Relaxed point defects in Re3Se7Br7 (P31c)

Each is one defect in a periodic cell, named by the atoms that it adds and removes. Nearby atoms may have rearranged, and its site needn't be the most stable one. Unless it was free, the lattice is the bulk crystal's, which may come from another functional.

As in place of one Se atom (AsBr28Re12Se27, charge +1), loosely relaxed in r2SCAN+rVV10:
68
Lattice="-4.7483 -8.2243 0 -9.4966 0 0 0 0 -23.6308" pbc="T T T"
Se -7.685 -7.673 -23.382
Se -12.364 -5.907 -23.42
Se -8.476 -2.745 -23.345
Se -4.775 -8.148 -21.783
Br -6.029 -5.091 -21.841
Br -1.937 -2.605 -21.71
Br -6.252 -0.312 -21.745
Se -4.704 -2.584 -20.064
Br -8.179 -7.677 -19.933
Br -12.115 -5.351 -19.84
Br -8.156 -3.201 -19.739
Se -1.834 -2.145 -18.459
Se -6.601 -0.371 -18.494
Se -5.716 -5.444 -18.422
Re -3.763 -3.821 -18.12
Re -6.207 -2.908 -18.14
Re -4.158 -1.128 -18.123
Br -8.297 -7.309 -16.647
Br -12.152 -5.513 -16.515
Se -5.97 -1.173 -16.375
Br -7.999 -3.775 -16.334
Se -2.896 -2.336 -16.33
As -5.543 -4.685 -16.18
Br -9.466 -0.149 -15.777
Br -4.726 -2.694 -14.161
Se -4.046 -6.516 -13.483
Se -8.254 -1.556 -13.467
Se -1.885 -0.339 -13.489
Br -10.512 -7.5 -13.089
Br -7.174 -5.38 -13.074
Br -10.672 -3.63 -13.149
Re -12.664 -8.051 -11.71
Re -5.711 -7.052 -11.712
Re -10.058 -1.521 -11.729
Se -3.647 -5.522 -11.419
Se -7.643 -2.389 -11.379
Se -2.92 -0.489 -11.414
Br -10.889 -3.083 -9.885
Br -10.929 -7.964 -9.837
Br -6.654 -5.595 -9.835
Se -9.482 -0.065 -9.812
Se -9.489 -5.512 -8.082
Br -3.37 -5.114 -8.048
Br -7.434 -2.809 -8.011
Br -3.441 -0.414 -8.035
Se -11.38 -7.807 -6.508
Se -6.581 -5.995 -6.471
Se -10.565 -2.748 -6.523
Re -8.941 -6.997 -6.185
Re -11.067 -5.265 -6.192
Re -8.506 -4.281 -6.176
Br -3.712 -4.725 -4.799
Br -6.99 -2.698 -4.753
Br -3.553 -0.892 -4.797
Se -10.722 -7.007 -4.426
Se -7.637 -5.829 -4.405
Se -10.198 -3.712 -4.432
Br -9.508 -0.021 -4.008
Br -9.534 -5.484 -2.199
Se -13.043 -6.742 -1.852
Se -6.654 -7.893 -1.828
Se -8.855 -1.787 -1.805
Br -5.961 -4.602 -1.453
Br -2.595 -2.789 -1.286
Br -5.806 -0.795 -1.329
Re -5.314 -6.704 -0.078
Re -1.023 -1.181 -0.029
Re -7.966 -0.231 -0.047

As in place of one Se atom (AsBr28Re12Se27, atomic moments summing to 0.9 μB), loosely relaxed in r2SCAN+rVV10:
68
Lattice="-4.7483 -8.2243 0 -9.4966 0 0 0 0 -23.6308" pbc="T T T"
Re -5.34 -6.777 -23.56
Re -1 -1.256 -23.569
Re -7.956 -0.259 -23.591
Se -12.407 -5.934 -23.279
Se -8.42 -2.782 -23.27
Se -7.693 -7.801 -23.23
Br -1.912 -2.724 -21.678
Br -6.208 -0.324 -21.711
Se -9.497 -0.03 -21.674
Br -6.087 -5.238 -21.65
Br -8.164 -7.803 -19.886
Se -4.74 -2.711 -19.891
Br -12.182 -5.402 -19.844
Br -8.081 -3.162 -19.828
Se -1.795 -2.2 -18.357
Se -6.599 -0.402 -18.324
Se -5.744 -5.467 -18.248
Re -3.704 -3.91 -17.994
Re -6.283 -2.946 -17.976
Re -4.159 -1.205 -18.013
Br -8.321 -7.301 -16.642
Br -11.645 -5.492 -16.617
Br -8.411 -3.475 -16.585
Se -2.79 -2.353 -16.26
Se -5.356 -4.449 -16.195
Se -5.928 -1.189 -16.238
Br -4.696 -8.126 -15.871
Br -4.641 -2.599 -13.999
Se -4.031 -6.363 -13.747
Se -1.732 -0.309 -13.634
Se -8.021 -1.515 -13.408
Br -7.212 -5.366 -13.291
Br -10.366 -7.081 -12.93
Br -10.34 -3.664 -12.848
Re -12.569 -7.769 -11.92
Re -5.652 -6.912 -11.91
Re -9.916 -1.349 -11.755
Se -3.683 -5.274 -11.662
Se -2.809 -0.384 -11.558
As -7.908 -2.876 -11.432
Br -6.264 -1.064 -10.487
Se -14.034 -8 -9.984
Br -6.686 -5.55 -9.975
Br -10.815 -2.736 -9.729
Se -9.61 -5.504 -8.062
Br -3.399 -5.061 -8.069
Br -3.711 -0.376 -8.135
Br -7.46 -2.896 -7.942
Se -6.688 -6.077 -6.504
Se -10.595 -2.74 -6.468
Se -11.535 -7.789 -6.45
Re -9.071 -7.026 -6.194
Re -11.158 -5.252 -6.154
Re -8.575 -4.328 -6.146
Br -3.639 -0.942 -4.888
Br -3.805 -4.719 -4.803
Br -7.052 -2.778 -4.691
Se -10.803 -7.003 -4.383
Se -7.707 -5.927 -4.417
Se -10.249 -3.733 -4.387
Br -0.063 -0.029 -3.926
Br -9.559 -5.563 -2.191
Se -6.674 -7.939 -1.689
Se -13.087 -6.74 -1.723
Se -8.835 -1.812 -1.721
Br -6.038 -4.654 -1.259
Br -2.552 -2.847 -1.29
Br -5.81 -0.8 -1.318

As in place of one Se atom (AsBr84Re36Se83, charge -1), relaxed in r2SCAN+rVV10:
204
Lattice="14.2449 8.2243 0 0 16.4486 0 0 0 23.6308" pbc="T T T"
Re 3.761 6.977 0.018
Re 6.3 7.98 0.016
Re 4.164 9.681 0.023
Re 8.518 15.201 0.025
Re 1.557 16.232 0.018
Re 11.06 16.205 0.019
Re 8.92 17.902 0.018
Re 13.261 23.459 0.01
Se 1.835 2.341 0.345
Se 5.832 5.455 0.321
Se 11.311 8.681 0.307
Se 6.585 10.534 0.329
Se 1.083 13.71 0.326
Se 6.568 16.87 0.332
Se 11.339 18.761 0.324
Se 1.811 8.642 0.355
Se 10.595 13.681 0.356
Br 12.852 11.281 1.83
Br 2.841 5.515 1.906
Br 8.023 7.893 1.917
Se 4.743 8.208 1.919
Se 14.232 8.262 1.909
Br 3.387 11.228 1.914
Br 7.57 13.756 1.919
Br 3.285 16.123 1.91
Br 12.791 16.128 1.9
Se 9.505 16.439 1.921
Br 8.129 19.441 1.914
Br 12.324 22.016 1.92
Se 0.006 5.461 3.731
Se 4.766 13.704 3.721
Se 9.486 21.923 3.723
Br 2.07 2.758 3.764
Br 6.133 5.026 3.763
Br 1.307 8.586 3.755
Br 10.758 8.607 3.766
Br 6.803 11.003 3.767
Br 10.869 13.242 3.764
Br 1.41 13.29 3.756
Br 6.074 16.819 3.76
Br 11.554 19.248 3.778
Se 2.94 5.973 5.348
Se 7.593 7.758 5.301
Se 3.701 10.937 5.302
Se 13.223 10.941 5.317
Se 7.696 14.164 5.309
Se 2.897 16.012 5.298
Se 12.377 15.995 5.33
Se 8.454 19.15 5.304
Se 12.403 22.42 5.306
Re 1.012 4.246 5.622
Re 7.919 5.216 5.62
Re 0.566 6.946 5.63
Re 10.036 6.963 5.621
Re 5.759 12.472 5.622
Re 12.69 13.441 5.621
Re 3.196 13.459 5.616
Re 5.331 15.184 5.619
Re 10.491 20.705 5.626
Br 5.778 4.693 7.016
Br 1.215 9.067 7.02
Br 10.658 9.07 7.021
Br 7.263 10.864 7.016
Br 1.046 12.954 7.002
Br 5.965 17.295 7.011
Br 12.014 19.121 7.036
Br 2.495 2.616 7.054
Br 10.548 12.914 7.052
Se 1.862 5.764 7.409
Se 8.259 6.954 7.385
Se 4.074 11.914 7.384
As 13.564 11.882 7.418
Se 6.652 14.011 7.386
Se 13.044 15.144 7.402
Se 3.548 15.195 7.381
Se 8.812 20.13 7.387
Se 11.369 22.251 7.388
Br 9.506 16.461 7.843
Br 4.766 8.219 7.855
Br 14.233 24.648 7.856
Br 9.477 5.478 9.601
Br 4.751 13.705 9.6
Br 0.019 5.555 9.689
Se 0.674 1.807 10.021
Se 5.945 6.727 10.044
Se 2.845 7.92 10.039
Se 5.439 10.005 10.041
Se 1.192 14.971 10.04
Se 10.722 14.967 10.033
Se 7.618 16.154 10.032
Se 10.193 18.247 10.042
Se 12.34 7.938 10.05
Br 3.544 4.609 10.511
Br 8.47 8.968 10.488
Br 2.238 11.076 10.484
Br 11.701 11.085 10.533
Br 8.295 12.852 10.487
Br 3.719 17.21 10.48
Br 13.231 17.247 10.526
Br 6.979 19.297 10.479
Br 13.022 21.086 10.503
Re 4.17 6.749 11.817
Re 6.304 8.458 11.816
Re 3.758 9.45 11.812
Re 13.249 9.473 11.814
Re 8.938 14.982 11.806
Re 1.553 16.709 11.805
Re 11.063 16.7 11.815
Re 8.51 17.682 11.808
Re 13.67 23.22 11.822
Se 1.065 2.785 12.095
Se 6.595 5.907 12.132
Se 1.812 7.776 12.118
Se 11.311 7.789 12.14
Se 5.823 10.981 12.126
Se 11.366 14.147 12.114
Se 1.852 14.158 12.13
Se 6.573 15.997 12.113
Se 10.566 19.22 12.129
Se 0.001 0.026 13.709
Br 3.381 5.23 13.739
Se 4.741 8.222 13.711
Br 8.022 8.552 13.731
Br 2.816 10.894 13.723
Br 12.342 10.916 13.748
Br 8.169 13.449 13.726
Se 9.498 16.453 13.705
Br 3.268 16.813 13.722
Br 12.764 16.772 13.748
Br 7.562 19.122 13.719
Br 12.9 21.687 13.741
Se 4.736 2.745 15.539
Se 9.507 10.967 15.543
Se 14.24 19.184 15.541
Br 1.381 3.19 15.592
Br 6.79 5.428 15.582
Br 1.295 7.834 15.593
Br 10.808 7.845 15.59
Br 6.156 11.408 15.588
Br 2.049 13.649 15.585
Br 11.562 13.657 15.593
Br 6.037 16.07 15.585
Br 10.889 19.627 15.585
Se 3.694 5.515 17.12
Se 7.631 8.676 17.121
Se 2.916 10.483 17.114
Se 12.427 10.488 17.12
Se 8.461 13.738 17.123
Se 2.861 16.904 17.116
Se 12.365 16.895 17.121
Se 7.658 18.712 17.114
Se 13.196 21.957 17.119
Re 3.174 3.001 17.44
Re 5.74 3.971 17.439
Re 0.557 9.48 17.442
Re 10.068 9.486 17.443
Re 7.943 11.222 17.442
Re 0.998 12.19 17.439
Re 10.51 12.195 17.443
Re 5.299 17.711 17.438
Re 12.677 19.442 17.44
Br 1.034 3.516 18.844
Br 7.258 5.572 18.834
Br 1.182 7.366 18.843
Br 10.691 7.369 18.838
Br 5.798 11.729 18.842
Br 2.513 13.792 18.837
Br 12.023 13.796 18.842
Br 5.93 15.597 18.835
Br 10.532 19.951 18.837
Se 4.065 4.539 19.206
Se 8.289 9.486 19.208
Se 1.893 10.65 19.204
Se 11.403 10.654 19.207
Se 8.832 12.761 19.209
Se 3.52 17.71 19.202
Se 13.023 17.706 19.207
Se 6.634 18.877 19.203
Se 13.568 20.982 19.206
Br 0.004 0.005 19.652
Br 4.735 8.222 19.664
Br 9.491 16.436 19.665
Br 4.748 2.741 21.411
Br 0.005 10.962 21.413
Br 9.503 10.964 21.416
Se 1.219 1.518 21.883
Se 5.437 6.432 21.872
Se 2.83 8.508 21.894
Se 12.35 8.519 21.857
Se 5.936 9.71 21.877
Se 10.199 14.635 21.897
Se 0.696 14.682 21.871
Se 7.604 16.72 21.878
Se 10.693 17.929 21.875
Br 13.043 11.824 22.211
Br 2.235 5.365 22.293
Br 8.467 7.481 22.308
Br 3.523 11.812 22.306
Br 6.998 13.579 22.309
Br 3.723 15.716 22.302
Br 13.22 15.697 22.29
Br 8.273 20.03 22.305
Br 11.747 21.822 22.308
Re 13.663 9.712 23.621
